Relaxed surfaces of Tl4Sr3O5 (P21/m)

Miller indices refer to the conventional cell with roughly a = 14.9 Å, b = 3.6 Å, c = 9.3 Å, beta = 101.3°. A slab's termination, or an adsorbate's site, needn't be the most stable one. Unless it was free, the lattice is the bulk crystal's, which may come from another functional.

A (001) slab (20 O, 12 Sr and 16 Tl atoms), relaxed in r2SCAN:
48
Lattice="3.5614 0 0 0 15.1849 0 0 0 32.6509" pbc="T T F"
Tl 2.671 6.117 7.708
Tl 0.89 2.935 8.28
Tl 2.671 14.939 8.841
O 0.89 7.191 9.113
Tl 0.89 11.736 9.54
O 2.671 4.096 9.647
O 0.89 0.962 10.186
Sr 2.671 8.53 10.167
Sr 0.89 5.428 10.828
O 2.671 12.993 10.751
Sr 2.671 2.28 11.384
O 0.89 9.83 11.45
Sr 0.89 14.348 11.972
O 2.671 6.826 12.06
O 0.89 3.593 12.625
Sr 2.671 11.231 12.626
O 2.671 0.469 13.162
Sr 0.89 8.113 13.348
O 0.89 12.592 13.757
Tl 2.671 4.821 13.901
O 2.671 9.513 14.393
Tl 0.89 1.688 14.513
Tl 2.671 13.775 15.098
Tl 0.89 10.64 15.739
Tl 2.671 7.439 16.912
Tl 0.89 4.304 17.553
Tl 2.671 1.206 18.138
O 0.89 8.567 18.258
Tl 0.89 13.258 18.749
O 2.671 5.488 18.894
Sr 2.671 9.966 19.303
O 0.89 2.425 19.489
Sr 0.89 6.849 20.025
O 2.671 14.486 20.026
O 0.89 11.254 20.59
Sr 2.671 3.731 20.678
O 2.671 8.249 21.2
Sr 0.89 0.614 21.267
Sr 2.671 12.652 21.823
O 0.89 5.086 21.9
O 2.671 1.932 22.465
Sr 0.89 9.549 22.484
O 0.89 13.983 23.004
Tl 2.671 6.343 23.11
O 2.671 10.888 23.538
Tl 0.89 3.14 23.81
Tl 2.671 15.144 24.371
Tl 0.89 11.962 24.943

A (102) slab (30 O, 18 Sr and 24 Tl atoms), relaxed in r2SCAN:
72
Lattice="3.5614 0 0 0 33.1408 0 0 0 30.2639" pbc="T T F"
Tl 2.671 24.504 7.847
Tl 0.89 30.43 7.92
O 2.671 31.895 8.772
O 0.89 25.931 8.879
Tl 0.89 21.653 9.298
Sr 0.89 0.398 9.432
Sr 2.671 27.53 9.489
O 2.671 1.957 10.233
O 2.671 23.149 10.285
O 0.89 29.102 10.381
Tl 2.671 18.798 10.709
Tl 0.89 3.558 10.808
Sr 0.89 24.761 11.039
Sr 2.671 30.798 11.04
O 0.89 32.484 11.608
O 0.89 20.319 11.683
Tl 2.671 10.112 11.764
O 2.671 26.441 11.817
Tl 0.89 15.974 12.201
Sr 2.671 21.914 12.464
Tl 2.671 0.83 12.565
Sr 0.89 28.048 12.655
O 0.89 11.519 12.836
O 2.671 17.489 13.067
Tl 0.89 7.164 13.186
O 0.89 23.498 13.303
O 2.671 29.711 13.288
Sr 2.671 13.076 13.536
Sr 0.89 19.105 13.898
O 2.671 8.661 14.172
Tl 2.671 25.057 14.162
Tl 0.89 31.201 14.202
O 0.89 14.644 14.481
Tl 2.671 4.313 14.622
O 2.671 20.683 14.693
Sr 0.89 10.249 14.94
Sr 2.671 16.282 15.324
O 0.89 5.848 15.571
Tl 0.89 22.218 15.642
O 2.671 11.887 15.783
Tl 0.89 1.474 16.102
O 0.89 17.871 16.092
Tl 2.671 28.471 16.062
Sr 2.671 7.427 16.366
Sr 0.89 13.455 16.727
O 2.671 3.034 16.961
O 0.89 29.961 16.976
Tl 2.671 19.367 17.078
O 0.89 9.042 17.197
O 2.671 15.012 17.428
Sr 2.671 31.625 17.609
Tl 0.89 25.701 17.699
Sr 0.89 4.617 17.8
Tl 2.671 10.557 18.063
O 0.89 0.09 18.447
Tl 0.89 16.42 18.499
O 2.671 6.213 18.581
O 2.671 27.188 18.656
Sr 2.671 1.771 19.224
Sr 0.89 28.874 19.224
Tl 2.671 22.973 19.456
Tl 0.89 7.733 19.555
O 2.671 30.571 19.883
O 0.89 3.382 19.979
O 0.89 24.575 20.03
Sr 2.671 26.133 20.832
Sr 0.89 32.142 20.775
Tl 2.671 4.878 20.965
O 2.671 0.6 21.385
O 0.89 27.777 21.492
Tl 2.671 29.242 22.344
Tl 0.89 2.027 22.417
